Relaxed structures from a DFT study of these cases:
- the reaction [C2H3O2]* + MoO2Cl2 → Cl* + [C2H3O2]MoO2Cl* at a full inhibitor layer of acetic acid (bound by AcOH + OH* → C2H3O2* + H2O; 6.7 per nm²), less one molecule per cell, on amorphous HfO2 with 6.7 OH per nm²
- the reaction O-H* + MoO2Cl2 → O-MoO2Cl* + HCl at a full inhibitor layer of acetic acid (bound by AcOH + OH* → C2H3O2* + H2O; 6.7 per nm²), less one molecule per cell, on amorphous HfO2 with 6.7 OH per nm²
- the reaction MoO2Cl2 → MoO2Cl* + Cl* at a full inhibitor layer of acetic acid (bound by AcOH + OH* → C2H3O2* + H2O; 6.7 per nm²), less one molecule per cell, on amorphous HfO2 with 6.7 OH per nm²
- MoO2Cl2 adsorbed on a full inhibitor layer of acetic acid (bound by AcOH + OH* → C2H3O2* + H2O; 6.7 per nm²), less one molecule per cell, on amorphous HfO2 with 6.7 OH per nm²
- MoO2Cl2 adsorbed on a full inhibitor layer of acetic acid (bound by AcOH + OH* → C2H3O2* + H2O; 6.7 per nm²) on amorphous HfO2 with 6.7 OH per nm²

They can include metastable forms and reference structures, such as a clean host or a free molecule. Learned potentials proposed many of the starting structures, and made any amorphous part.

A slab (C16Cl2H30Hf28MoO73), relaxed in r2SCAN+rVV10 with the first 49 atoms held:
150
Lattice="11.0452 0 0 -0.3012 10.8186 0 0 0 30" pbc="T T F"
H 3.936 6.808 6
O 4.147 7.473 6.655
H 0.503 1.544 7.021
H 2.618 3.776 7.005
O 1.034 0.885 7.479
O 1.971 3.436 7.627
H 6.892 8.544 7.691
O 1.544 9.102 7.87
O 9.528 8.735 8.066
Hf 3.057 7.979 8.209
H 4.377 10.627 8.22
O 2.018 6.307 8.3
O 4.565 9.685 8.312
O 6.901 8.257 8.61
Hf -0.088 9.996 8.559
O 10.165 4.413 8.75
Hf 2.333 1.742 8.914
O 4.261 1.958 8.916
Hf 1.026 4.792 8.981
H 6.879 6.044 8.958
O 9.872 0.572 9.287
O 6.962 5.309 9.578
O 7.571 2.533 9.751
Hf 8.725 8.243 9.782
O 1.72 0.124 9.932
Hf 5.617 9.168 10.042
O 1.548 3.061 10.13
Hf 8.717 4.309 10.109
O 3.958 7.954 10.117
Hf 5.618 2.347 10.356
O 9.403 6.454 10.389
O 10.53 9.066 10.431
O 5.564 0.263 10.567
Hf 8.797 1.012 10.78
O 7.66 9.826 10.836
O 0.983 5.385 10.872
O 5.046 4.194 10.951
O 6.887 7.56 10.973
O 9.74 2.813 11.216
Hf 6.206 5.764 11.69
O 1.466 8.172 11.661
Hf 0.733 10.249 11.7
Hf -0.152 6.857 11.828
Hf 0.517 3.438 11.92
O 7.726 4.499 11.956
O 4.279 2.079 12.061
O 6.846 1.814 12.203
Hf 3.387 7.977 12.179
O 5.192 9.052 12.168
O 9.961 0.155 12.211
O 0.988 1.479 12.326
O 4.179 6.109 12.334
O 10.296 5.021 12.571
O 2.812 10.171 12.561
Hf 5.179 0.302 12.674
Hf 4.025 4.005 12.703
O 9.399 8.085 12.786
Hf 7.399 8.683 12.771
O 2.131 3.844 13.294
O 6.773 6.82 13.454
O 6.672 10.45 13.519
Hf 7.379 3.123 13.657
O 0.412 9.87 13.695
O 5.634 4.099 13.753
Hf 10.677 1.026 13.918
O 0.444 6.823 13.898
O 10.907 3.082 14.168
O 3.029 8.125 14.224
O 8.745 1.689 14.262
Hf 10.255 5.092 14.536
O 4.29 0.454 14.558
Hf 2.223 10.063 14.65
O 8.265 4.65 14.777
Hf 10.152 8.6 14.894
O 7.93 8.712 14.863
O 1.488 1.118 15.046
Hf 1.728 3.112 15.197
Hf 7.885 0.083 15.253
O 6.503 1.81 15.321
O 3.5 5.533 15.286
O 9.594 10.546 15.279
Hf 7.444 6.657 15.373
O 9.452 6.729 15.395
Hf 1.9 6.83 15.362
O 0.891 4.95 15.679
O 1.056 8.65 15.8
O 3.653 2.962 15.972
O 5.643 7.731 16.041
O 5.738 9.953 16.156
Hf 4.869 1.316 16.311
O 6.263 5.161 16.542
C 5.492 8.807 16.674
O 3.012 10.488 16.703
H 8.387 3.103 16.851
Hf 3.994 4.826 16.999
O 9.668 8.695 17.059
O 0.975 2.762 17.227
C 6.597 4.127 17.223
O 8.111 0.431 17.372
O 2.656 6.617 17.426
O 7.911 7.337 17.39
O 5.624 3.408 17.607
C 7.991 3.802 17.592
H 8.61 4.697 17.623
H 0.681 0.158 17.698
C 2.77 0.234 17.752
O 0.489 6.687 17.834
C 8.862 8.087 17.797
O 6.058 0.919 18.095
H 4.143 8.1 18.146
C 5.036 8.719 18.096
H 1.099 9.456 18.132
O 3.371 1.218 18.214
O 2.478 4.057 18.228
C 7.273 0.654 18.297
C 1.451 3.297 18.253
C 1.62 6.702 18.276
C 1.189 10.529 18.288
H 4.871 9.69 18.549
H 7.996 3.318 18.567
H 5.816 8.168 18.631
O 4.755 5.621 18.84
C 9.028 8.247 19.277
H 1.071 10.816 19.331
H 0.008 2.343 19.504
H 9.455 9.221 19.504
C 0.804 3.079 19.579
H 9.735 7.478 19.594
C 7.738 0.59 19.717
C 1.946 6.877 19.723
H 8.823 0.582 19.773
C 5.425 5.197 19.829
H 8.091 8.088 19.808
H 0.379 4.026 19.92
O 6.661 5.446 19.898
H 2.302 7.9 19.878
H 2.752 6.211 20.017
O 9.281 5.138 20.113
H 7.053 10.488 20.166
H 7.33 1.423 20.288
H 1.555 2.764 20.303
H 1.056 6.716 20.327
H 3.672 4.315 20.676
H 5.179 3.396 20.903
C 4.735 4.394 20.885
Mo 8.167 5.019 21.379
O 7.574 3.436 21.463
H 4.908 4.838 21.867
Cl 7.07 6.85 22.357
Cl 9.639 4.993 23.142

A slab (C16Cl2H30Hf28MoO73), relaxed in r2SCAN+rVV10 with the first 49 atoms held:
150
Lattice="11.0452 0 0 -0.3012 10.8186 0 0 0 30" pbc="T T F"
H 3.936 6.808 6
O 4.147 7.473 6.655
H 0.503 1.544 7.021
H 2.618 3.776 7.005
O 1.034 0.885 7.479
O 1.971 3.436 7.627
H 6.892 8.544 7.691
O 1.544 9.102 7.87
O 9.528 8.735 8.066
Hf 3.057 7.979 8.209
H 4.377 10.627 8.22
O 2.018 6.307 8.3
O 4.565 9.685 8.312
O 6.901 8.257 8.61
Hf -0.088 9.996 8.559
O 10.165 4.413 8.75
Hf 2.333 1.742 8.914
O 4.261 1.958 8.916
Hf 1.026 4.792 8.981
H 6.879 6.044 8.958
O 9.872 0.572 9.287
O 6.962 5.309 9.578
O 7.571 2.533 9.751
Hf 8.725 8.243 9.782
O 1.72 0.124 9.932
Hf 5.617 9.168 10.042
O 1.548 3.061 10.13
Hf 8.717 4.309 10.109
O 3.958 7.954 10.117
Hf 5.618 2.347 10.356
O 9.403 6.454 10.389
O 10.53 9.066 10.431
O 5.564 0.263 10.567
Hf 8.797 1.012 10.78
O 7.66 9.826 10.836
O 0.983 5.385 10.872
O 5.046 4.194 10.951
O 6.887 7.56 10.973
O 9.74 2.813 11.216
Hf 6.206 5.764 11.69
O 1.466 8.172 11.661
Hf 0.733 10.249 11.7
Hf -0.152 6.857 11.828
Hf 0.517 3.438 11.92
O 7.726 4.499 11.956
O 4.279 2.079 12.061
O 6.846 1.814 12.203
Hf 3.387 7.977 12.179
O 5.192 9.052 12.168
O 9.963 0.157 12.209
O 0.989 1.481 12.327
O 4.177 6.108 12.332
O 10.297 5.022 12.572
O 2.812 10.172 12.558
Hf 5.179 0.303 12.673
Hf 4.026 4.002 12.705
O 9.4 8.085 12.787
Hf 7.399 8.681 12.77
O 2.133 3.846 13.3
O 6.771 6.819 13.454
O 6.676 10.45 13.51
Hf 7.381 3.125 13.652
O 0.411 9.871 13.693
O 5.636 4.102 13.753
Hf 10.678 1.027 13.919
O 0.444 6.825 13.902
O 10.907 3.084 14.17
O 3.026 8.127 14.224
O 8.748 1.691 14.26
Hf 10.259 5.094 14.537
O 4.284 0.47 14.551
Hf 2.223 10.067 14.646
O 8.265 4.656 14.769
Hf 10.151 8.601 14.894
O 7.926 8.709 14.863
O 1.482 1.118 15.053
Hf 7.884 0.082 15.245
Hf 1.73 3.111 15.207
O 6.506 1.806 15.31
O 3.52 5.561 15.315
O 9.593 10.544 15.277
Hf 7.444 6.654 15.373
O 9.451 6.73 15.398
Hf 1.899 6.835 15.374
O 0.9 4.948 15.674
O 1.055 8.66 15.798
O 3.656 2.978 15.958
O 5.637 7.728 16.054
O 5.726 9.954 16.126
Hf 4.869 1.332 16.305
O 6.279 5.164 16.566
H 8.363 3.059 16.743
C 5.477 8.818 16.659
O 3.016 10.49 16.691
Hf 4.022 4.841 17.016
O 9.662 8.69 17.07
C 6.6 4.095 17.206
O 1.016 2.771 17.255
O 8.107 0.397 17.364
O 2.631 6.616 17.449
O 7.903 7.33 17.397
C 7.993 3.724 17.526
O 5.617 3.384 17.572
H 8.629 4.605 17.594
H 0.687 0.126 17.708
C 2.777 0.228 17.745
O 0.451 6.679 17.741
C 8.875 8.057 17.805
O 6.059 0.9 18.087
C 5.024 8.76 18.085
H 1.131 9.435 18.136
O 3.375 1.213 18.207
O 2.54 4.049 18.245
C 1.557 6.651 18.245
H 4.221 8.036 18.189
C 7.267 0.611 18.289
C 1.521 3.276 18.284
C 1.206 10.509 18.291
H 8.004 3.19 18.473
H 4.752 9.729 18.487
H 5.885 8.367 18.637
O 4.788 5.725 18.843
C 9.074 8.132 19.288
H 1.093 10.796 19.335
H 0.13 2.275 19.557
C 0.928 3.009 19.624
H 9.582 7.212 19.585
H 9.695 8.984 19.554
C 7.726 0.504 19.709
C 1.796 6.713 19.718
H 8.809 0.437 19.767
O 6.738 5.268 19.769
C 5.611 5.845 19.791
H 8.124 8.159 19.819
H 0.513 3.94 20.017
O 9.306 4.814 20.046
H 2.55 5.986 20.012
H 2.176 7.709 19.964
H 6.987 10.424 20.15
H 7.348 1.347 20.287
H 1.712 2.676 20.305
H 0.863 6.55 20.252
H 4.335 7.272 20.749
C 5.23 6.699 20.96
H 6.053 7.354 21.24
Mo 8.187 4.866 21.317
Cl 6.469 3.339 21.846
H 5.052 6.044 21.818
O 8.092 6.44 21.912
Cl 9.495 3.862 22.919

A slab (C16Cl2H30Hf28MoO73), relaxed in r2SCAN+rVV10 with the first 49 atoms held:
150
Lattice="11.0452 0 0 -0.3012 10.8186 0 0 0 30" pbc="T T F"
H 3.936 6.808 6
O 4.147 7.473 6.655
H 0.503 1.544 7.021
H 2.618 3.776 7.005
O 1.034 0.885 7.479
O 1.971 3.436 7.627
H 6.892 8.544 7.691
O 1.544 9.102 7.87
O 9.528 8.735 8.066
Hf 3.057 7.979 8.209
H 4.377 10.627 8.22
O 2.018 6.307 8.3
O 4.565 9.685 8.312
O 6.901 8.257 8.61
Hf -0.088 9.996 8.559
O 10.165 4.413 8.75
Hf 2.333 1.742 8.914
O 4.261 1.958 8.916
Hf 1.026 4.792 8.981
H 6.879 6.044 8.958
O 9.872 0.572 9.287
O 6.962 5.309 9.578
O 7.571 2.533 9.751
Hf 8.725 8.243 9.782
O 1.72 0.124 9.932
Hf 5.617 9.168 10.042
O 1.548 3.061 10.13
Hf 8.717 4.309 10.109
O 3.958 7.954 10.117
Hf 5.618 2.347 10.356
O 9.403 6.454 10.389
O 10.53 9.066 10.431
O 5.564 0.263 10.567
Hf 8.797 1.012 10.78
O 7.66 9.826 10.836
O 0.983 5.385 10.872
O 5.046 4.194 10.951
O 6.887 7.56 10.973
O 9.74 2.813 11.216
Hf 6.206 5.764 11.69
O 1.466 8.172 11.661
Hf 0.733 10.249 11.7
Hf -0.152 6.857 11.828
Hf 0.517 3.438 11.92
O 7.726 4.499 11.956
O 4.279 2.079 12.061
O 6.846 1.814 12.203
Hf 3.387 7.977 12.179
O 5.192 9.052 12.168
O 9.962 0.154 12.21
O 0.987 1.48 12.326
O 4.178 6.109 12.334
O 10.296 5.021 12.572
O 2.811 10.173 12.561
Hf 5.179 0.301 12.675
Hf 4.025 4.004 12.703
O 9.4 8.085 12.786
Hf 7.398 8.682 12.772
O 2.13 3.847 13.295
O 6.774 6.819 13.453
O 6.672 10.45 13.52
Hf 7.376 3.121 13.661
O 0.413 9.866 13.695
O 5.632 4.1 13.754
Hf 10.676 1.025 13.918
O 0.444 6.822 13.896
O 10.905 3.081 14.167
O 3.032 8.126 14.221
O 8.745 1.688 14.261
Hf 10.254 5.091 14.537
O 4.29 0.453 14.558
Hf 2.222 10.063 14.651
O 8.263 4.649 14.779
Hf 10.151 8.598 14.893
O 7.932 8.712 14.863
O 1.489 1.115 15.042
Hf 1.724 3.109 15.195
Hf 7.887 0.084 15.254
O 6.501 1.815 15.318
O 3.507 5.539 15.292
O 9.596 10.545 15.28
Hf 7.442 6.656 15.374
O 9.451 6.728 15.397
Hf 1.905 6.828 15.355
O 0.891 4.951 15.679
O 1.056 8.642 15.803
O 3.648 2.961 15.971
O 5.642 7.742 16.024
O 5.743 9.962 16.159
Hf 4.868 1.318 16.309
O 6.254 5.175 16.55
C 5.492 8.812 16.666
O 3.011 10.485 16.703
H 8.382 3.118 16.872
Hf 3.979 4.821 17.006
O 9.665 8.698 17.061
O 0.956 2.75 17.213
C 6.589 4.141 17.232
O 8.115 0.452 17.371
O 2.621 6.605 17.424
O 7.903 7.342 17.389
O 5.618 3.417 17.609
C 7.983 3.823 17.606
H 8.6 4.721 17.63
H 0.686 0.1 17.701
C 2.774 0.228 17.756
C 8.854 8.094 17.798
O 0.465 6.677 17.905
O 6.059 0.927 18.094
H 4.102 8.129 18.101
C 5.021 8.712 18.08
O 3.371 1.217 18.212
C 1.427 3.285 18.243
O 2.459 4.037 18.225
H 1.143 9.432 18.182
C 7.278 0.684 18.295
C 1.61 6.702 18.304
C 1.204 10.512 18.305
H 7.989 3.349 18.586
H 5.771 8.119 18.613
H 4.886 9.679 18.553
O 4.71 5.615 18.852
H 1.381 0.006 19.34
C 9.008 8.257 19.278
H -0.005 2.307 19.486
H 9.477 9.212 19.508
C 0.76 3.077 19.559
H 9.671 7.455 19.61
C 7.751 0.659 19.715
C 1.983 6.858 19.744
H 8.837 0.657 19.765
H 8.057 8.146 19.797
H 0.283 4.016 19.856
C 5.364 5.219 19.863
O 6.613 5.396 19.908
H 2.795 7.576 19.862
H 2.349 5.899 20.111
O 9.23 5.118 20.179
H 7.071 10.569 20.192
H 7.34 1.505 20.266
H 1.502 2.816 20.314
H 1.111 7.157 20.32
H 3.697 4.134 20.612
C 4.62 4.572 20.985
Mo 8.101 5.09 21.438
H 5.233 3.821 21.48
O 7.531 3.511 21.643
H 4.38 5.343 21.722
Cl 6.956 6.971 22.271
Cl 9.546 5.241 23.215

A slab (C16H30Hf28O71), relaxed in r2SCAN+rVV10 with the first 49 atoms held:
145
Lattice="11.0452 0 0 -0.3012 10.8186 0 0 0 30" pbc="T T F"
H 3.936 6.808 6
O 4.147 7.473 6.655
H 0.503 1.544 7.021
H 2.618 3.776 7.005
O 1.034 0.885 7.479
O 1.971 3.436 7.627
H 6.892 8.544 7.691
O 1.544 9.102 7.87
O 9.528 8.735 8.066
Hf 3.057 7.979 8.209
H 4.377 10.627 8.22
O 2.018 6.307 8.3
O 4.565 9.685 8.312
O 6.901 8.257 8.61
Hf -0.088 9.996 8.559
O 10.165 4.413 8.75
Hf 2.333 1.742 8.914
O 4.261 1.958 8.916
Hf 1.026 4.792 8.981
H 6.879 6.044 8.958
O 9.872 0.572 9.287
O 6.962 5.309 9.578
O 7.571 2.533 9.751
Hf 8.725 8.243 9.782
O 1.72 0.124 9.932
Hf 5.617 9.168 10.042
O 1.548 3.061 10.13
Hf 8.717 4.309 10.109
O 3.958 7.954 10.117
Hf 5.618 2.347 10.356
O 9.403 6.454 10.389
O 10.53 9.066 10.431
O 5.564 0.263 10.567
Hf 8.797 1.012 10.78
O 7.66 9.826 10.836
O 0.983 5.385 10.872
O 5.046 4.194 10.951
O 6.887 7.56 10.973
O 9.74 2.813 11.216
Hf 6.206 5.764 11.69
O 1.466 8.172 11.661
Hf 0.733 10.249 11.7
Hf -0.152 6.857 11.828
Hf 0.517 3.438 11.92
O 7.726 4.499 11.956
O 4.279 2.079 12.061
O 6.846 1.814 12.203
Hf 3.387 7.977 12.179
O 5.192 9.052 12.168
O 9.961 0.152 12.212
O 0.986 1.479 12.329
O 4.175 6.11 12.338
O 10.295 5.02 12.569
O 2.808 10.177 12.561
Hf 5.18 0.301 12.674
Hf 4.025 4.001 12.7
O 9.401 8.084 12.786
Hf 7.403 8.683 12.771
O 2.131 3.852 13.301
O 6.775 6.821 13.448
O 6.671 10.449 13.521
Hf 7.379 3.122 13.661
O 5.633 4.101 13.748
O 0.411 9.863 13.7
Hf 10.672 1.02 13.92
O 0.446 6.821 13.892
O 10.902 3.08 14.164
O 3.034 8.142 14.22
O 8.744 1.681 14.259
Hf 10.257 5.093 14.535
O 4.285 0.459 14.558
Hf 2.221 10.064 14.652
O 8.266 4.644 14.781
Hf 10.153 8.595 14.905
O 7.937 8.716 14.863
O 1.481 1.112 15.047
Hf 1.718 3.104 15.197
Hf 7.885 0.08 15.254
O 6.501 1.814 15.317
O 3.533 5.581 15.33
Hf 1.922 6.822 15.343
O 9.599 10.542 15.298
Hf 7.437 6.652 15.368
O 9.45 6.726 15.398
O 0.897 4.956 15.672
O 1.048 8.625 15.816
O 3.631 2.959 15.976
O 5.646 7.76 15.991
O 5.744 9.977 16.163
Hf 4.866 1.331 16.306
O 6.251 5.177 16.533
C 5.488 8.816 16.649
O 3 10.508 16.704
H 8.384 3.101 16.98
Hf 3.957 4.824 17.05
O 9.671 8.661 17.107
O 0.909 2.766 17.204
C 6.585 4.159 17.229
O 8.113 0.463 17.378
O 2.506 6.616 17.426
O 7.882 7.33 17.37
H 0.665 0.21 17.648
O 5.619 3.417 17.592
C 7.977 3.868 17.645
H 8.595 4.763 17.601
C 2.753 0.258 17.748
C 8.845 8.041 17.814
O 6.054 0.933 18.105
O 0.4 6.464 18.143
H 4.059 8.143 18.051
C 4.996 8.698 18.054
H 1.051 9.5 18.102
O 3.361 1.229 18.226
C 1.35 3.335 18.23
O 2.405 4.046 18.239
C 7.273 0.691 18.297
C 1.153 10.572 18.257
C 1.567 6.688 18.383
H 4.879 9.661 18.541
H 5.713 8.065 18.584
H 7.958 3.484 18.664
O 4.684 5.634 18.799
H 1.316 0.047 19.296
C 8.983 8.112 19.307
H 10.916 2.411 19.464
C 0.599 3.216 19.516
H 9.669 7.312 19.594
H 9.426 9.062 19.604
C 7.749 0.655 19.719
H 0.075 4.163 19.677
C 2.067 7.101 19.734
H 2.338 8.16 19.696
H 8.834 0.697 19.768
C 5.438 5.184 19.78
H 8.028 7.931 19.797
O 6.611 5.488 19.908
H 2.972 6.553 19.985
H 4.569 3.29 20.19
H 7.113 10.535 20.167
H 7.294 1.467 20.286
H 1.292 3.069 20.343
H 1.288 6.961 20.48
C 4.741 4.231 20.721
H 3.76 4.614 21.009
H 5.352 4.047 21.601

A slab (C16Cl2H30Hf28MoO73), relaxed in r2SCAN+rVV10 with the first 49 atoms held:
150
Lattice="11.0452 0 0 -0.3012 10.8186 0 0 0 30" pbc="T T F"
H 3.936 6.808 6
O 4.147 7.473 6.655
H 0.503 1.544 7.021
H 2.618 3.776 7.005
O 1.034 0.885 7.479
O 1.971 3.436 7.627
H 6.892 8.544 7.691
O 1.544 9.102 7.87
O 9.528 8.735 8.066
Hf 3.057 7.979 8.209
H 4.377 10.627 8.22
O 2.018 6.307 8.3
O 4.565 9.685 8.312
O 6.901 8.257 8.61
Hf -0.088 9.996 8.559
O 10.165 4.413 8.75
Hf 2.333 1.742 8.914
O 4.261 1.958 8.916
Hf 1.026 4.792 8.981
H 6.879 6.044 8.958
O 9.872 0.572 9.287
O 6.962 5.309 9.578
O 7.571 2.533 9.751
Hf 8.725 8.243 9.782
O 1.72 0.124 9.932
Hf 5.617 9.168 10.042
O 1.548 3.061 10.13
Hf 8.717 4.309 10.109
O 3.958 7.954 10.117
Hf 5.618 2.347 10.356
O 9.403 6.454 10.389
O 10.53 9.066 10.431
O 5.564 0.263 10.567
Hf 8.797 1.012 10.78
O 7.66 9.826 10.836
O 0.983 5.385 10.872
O 5.046 4.194 10.951
O 6.887 7.56 10.973
O 9.74 2.813 11.216
Hf 6.206 5.764 11.69
O 1.466 8.172 11.661
Hf 0.733 10.249 11.7
Hf -0.152 6.857 11.828
Hf 0.517 3.438 11.92
O 7.726 4.499 11.956
O 4.279 2.079 12.061
O 6.846 1.814 12.203
Hf 3.387 7.977 12.179
O 5.192 9.052 12.168
O 9.958 0.146 12.214
O 0.973 1.482 12.328
O 4.177 6.113 12.341
O 10.284 5.032 12.566
O 2.819 10.184 12.554
Hf 5.172 0.307 12.69
Hf 4.016 4 12.711
O 9.386 8.09 12.759
Hf 7.35 8.686 12.784
O 2.109 3.868 13.292
O 6.778 6.816 13.476
O 6.667 10.437 13.566
Hf 7.373 3.106 13.68
O 5.635 4.086 13.741
O 0.437 9.867 13.67
Hf 10.663 1.021 13.924
O 0.404 6.844 13.869
O 10.868 3.101 14.152
O 3.005 8.164 14.226
O 8.74 1.663 14.288
Hf 10.216 5.111 14.533
O 4.289 0.445 14.564
Hf 10.148 8.56 14.696
Hf 2.222 10.09 14.665
O 8.247 4.688 14.783
O 7.963 8.683 14.884
O 1.459 1.132 15.02
Hf 1.68 3.127 15.202
O 9.616 10.454 15.244
Hf 7.894 0.075 15.321
O 6.505 1.8 15.349
O 3.473 5.576 15.282
Hf 1.891 6.834 15.335
Hf 7.434 6.671 15.423
O 9.484 6.779 15.525
O 0.832 4.992 15.678
O 0.939 8.61 15.805
O 3.597 2.972 15.887
O 5.711 7.779 16.033
O 5.811 9.997 16.22
Hf 4.823 1.378 16.336
O 6.167 5.126 16.456
C 5.461 8.845 16.668
O 2.924 10.574 16.686
Hf 3.912 4.853 17.033
H 8.244 2.986 17.057
O 0.83 2.776 17.169
C 6.496 4.123 17.177
O 2.436 6.594 17.365
O 5.525 3.377 17.53
H 8.519 4.69 17.53
C 7.865 3.832 17.636
O 7.819 6.924 17.561
H 0.305 10.569 17.588
C 2.633 0.319 17.72
Cl 8.706 0.625 17.686
H 3.742 8.282 17.728
H 0.03 5.819 17.841
C 4.714 8.72 17.933
O 3.161 1.359 18.135
H -0.178 7.553 18.097
O 5.725 0.864 18.165
C 1.32 3.296 18.201
O 2.355 4.041 18.161
C 1.125 10.533 18.311
C 0.304 6.652 18.488
C 1.781 6.885 18.518
H 1.31 9.485 18.542
H 4.603 9.657 18.454
H 5.225 8.005 18.576
H 7.825 3.486 18.67
O 4.647 5.62 18.743
C 7.929 7.498 18.674
O 7.617 8.73 18.785
H 1.135 0.242 19.212
C 5.899 0.887 19.41
H 10.83 2.46 19.428
C 0.685 3.06 19.525
H -0.039 6.501 19.506
O 2.358 7.326 19.477
H 8.714 5.73 19.593
H 4.614 2.583 19.741
C 8.399 6.733 19.867
O 9.849 9.673 19.904
H 0.46 4.016 20.002
C 4.719 5.989 20.008
O 6.282 10.813 19.983
H 1.404 2.549 20.169
Mo 8.241 10.092 20.226
C 5.31 1.951 20.279
O 5.469 6.87 20.377
H 9.207 7.269 20.361
H 3.124 4.602 20.48
H 7.565 6.688 20.569
H 6.139 2.546 20.675
C 3.859 5.226 20.981
Cl 8.946 1.425 21.062
H 4.828 1.481 21.137
H 4.508 4.601 21.599
H 3.366 5.94 21.638
O 7.877 9.214 21.604

A slab (C16Cl2H30Hf28MoO73), relaxed in r2SCAN+rVV10 with the first 49 atoms held:
150
Lattice="11.0452 0 0 -0.3012 10.8186 0 0 0 30" pbc="T T F"
H 3.936 6.808 6
O 4.147 7.473 6.655
H 0.503 1.544 7.021
H 2.618 3.776 7.005
O 1.034 0.885 7.479
O 1.971 3.436 7.627
H 6.892 8.544 7.691
O 1.544 9.102 7.87
O 9.528 8.735 8.066
Hf 3.057 7.979 8.209
H 4.377 10.627 8.22
O 2.018 6.307 8.3
O 4.565 9.685 8.312
O 6.901 8.257 8.61
Hf -0.088 9.996 8.559
O 10.165 4.413 8.75
Hf 2.333 1.742 8.914
O 4.261 1.958 8.916
Hf 1.026 4.792 8.981
H 6.879 6.044 8.958
O 9.872 0.572 9.287
O 6.962 5.309 9.578
O 7.571 2.533 9.751
Hf 8.725 8.243 9.782
O 1.72 0.124 9.932
Hf 5.617 9.168 10.042
O 1.548 3.061 10.13
Hf 8.717 4.309 10.109
O 3.958 7.954 10.117
Hf 5.618 2.347 10.356
O 9.403 6.454 10.389
O 10.53 9.066 10.431
O 5.564 0.263 10.567
Hf 8.797 1.012 10.78
O 7.66 9.826 10.836
O 0.983 5.385 10.872
O 5.046 4.194 10.951
O 6.887 7.56 10.973
O 9.74 2.813 11.216
Hf 6.206 5.764 11.69
O 1.466 8.172 11.661
Hf 0.733 10.249 11.7
Hf -0.152 6.857 11.828
Hf 0.517 3.438 11.92
O 7.726 4.499 11.956
O 4.279 2.079 12.061
O 6.846 1.814 12.203
Hf 3.387 7.977 12.179
O 5.192 9.052 12.168
O 9.958 0.151 12.212
O 0.982 1.479 12.32
O 4.175 6.108 12.339
O 10.296 5.023 12.568
O 2.807 10.176 12.568
Hf 5.174 0.3 12.678
Hf 4.024 4.002 12.7
O 9.402 8.082 12.786
Hf 7.402 8.682 12.768
O 2.135 3.841 13.308
O 6.775 6.82 13.446
O 6.674 10.451 13.512
Hf 7.387 3.126 13.646
O 0.41 9.863 13.696
O 5.631 4.089 13.752
Hf 10.672 1.026 13.917
O 0.443 6.825 13.901
O 10.9 3.085 14.161
O 3.04 8.132 14.225
O 8.744 1.683 14.267
Hf 10.254 5.097 14.535
O 4.277 0.442 14.576
Hf 2.208 10.071 14.663
O 8.261 4.655 14.763
Hf 10.152 8.591 14.898
O 7.939 8.723 14.856
O 1.471 1.12 15.026
Hf 7.892 0.066 15.246
Hf 1.719 3.109 15.213
O 6.5 1.808 15.271
O 9.605 10.543 15.297
O 3.519 5.522 15.356
Hf 7.431 6.644 15.372
O 9.442 6.729 15.399
Hf 1.929 6.814 15.354
O 0.886 4.953 15.677
O 1.068 8.639 15.804
O 5.634 7.761 15.963
O 3.6 2.909 16.054
O 5.715 9.981 16.116
Hf 4.908 1.353 16.288
O 6.275 5.191 16.562
C 5.46 8.821 16.608
H 8.361 3.059 16.771
O 2.914 10.699 16.78
Hf 3.971 4.806 17.091
O 9.666 8.667 17.09
O 0.905 2.755 17.215
C 6.607 4.14 17.217
O 8.057 0.424 17.383
O 2.525 6.63 17.426
O 7.867 7.356 17.365
H 0.58 0.049 17.478
O 5.625 3.387 17.526
C 8.004 3.759 17.53
H 8.643 4.64 17.554
C 8.852 8.043 17.803
C 2.62 0.177 17.89
O 0.377 6.603 17.984
C 4.981 8.727 18.015
H 0.965 9.358 17.956
O 5.996 0.899 18.093
H 4.175 8.003 18.094
C 1.297 3.393 18.223
O 2.376 4.071 18.234
C 0.99 10.422 18.184
C 7.212 0.632 18.302
C 1.536 6.7 18.333
H 4.706 9.681 18.442
H 8.015 3.278 18.504
O 3.215 0.998 18.641
H 5.825 8.308 18.574
O 4.689 5.706 18.801
H 0.681 10.642 19.2
C 8.991 8.093 19.297
H 10.874 4.309 19.387
H 10.864 2.535 19.502
C 0.457 3.414 19.454
O 6.773 5.246 19.453
H 9.842 8.701 19.593
C 7.658 0.575 19.73
C 5.681 5.757 19.654
C 1.961 6.92 19.748
H 9.108 7.073 19.664
H 8.072 8.483 19.739
H 8.713 0.329 19.807
H 2.535 7.847 19.829
H 2.624 6.111 20.055
H 7.45 1.537 20.203
H 1.073 3.497 20.346
H 6.753 10.654 20.261
H 1.087 6.97 20.392
Cl 4.532 2.785 20.494
O 3.591 10.077 20.515
H 4.911 7.461 20.72
Mo 3.391 0.827 20.916
C 5.372 6.494 20.93
O 1.708 0.892 20.995
H 4.647 5.912 21.504
H 6.275 6.619 21.523
Cl 3.951 0.864 23.123
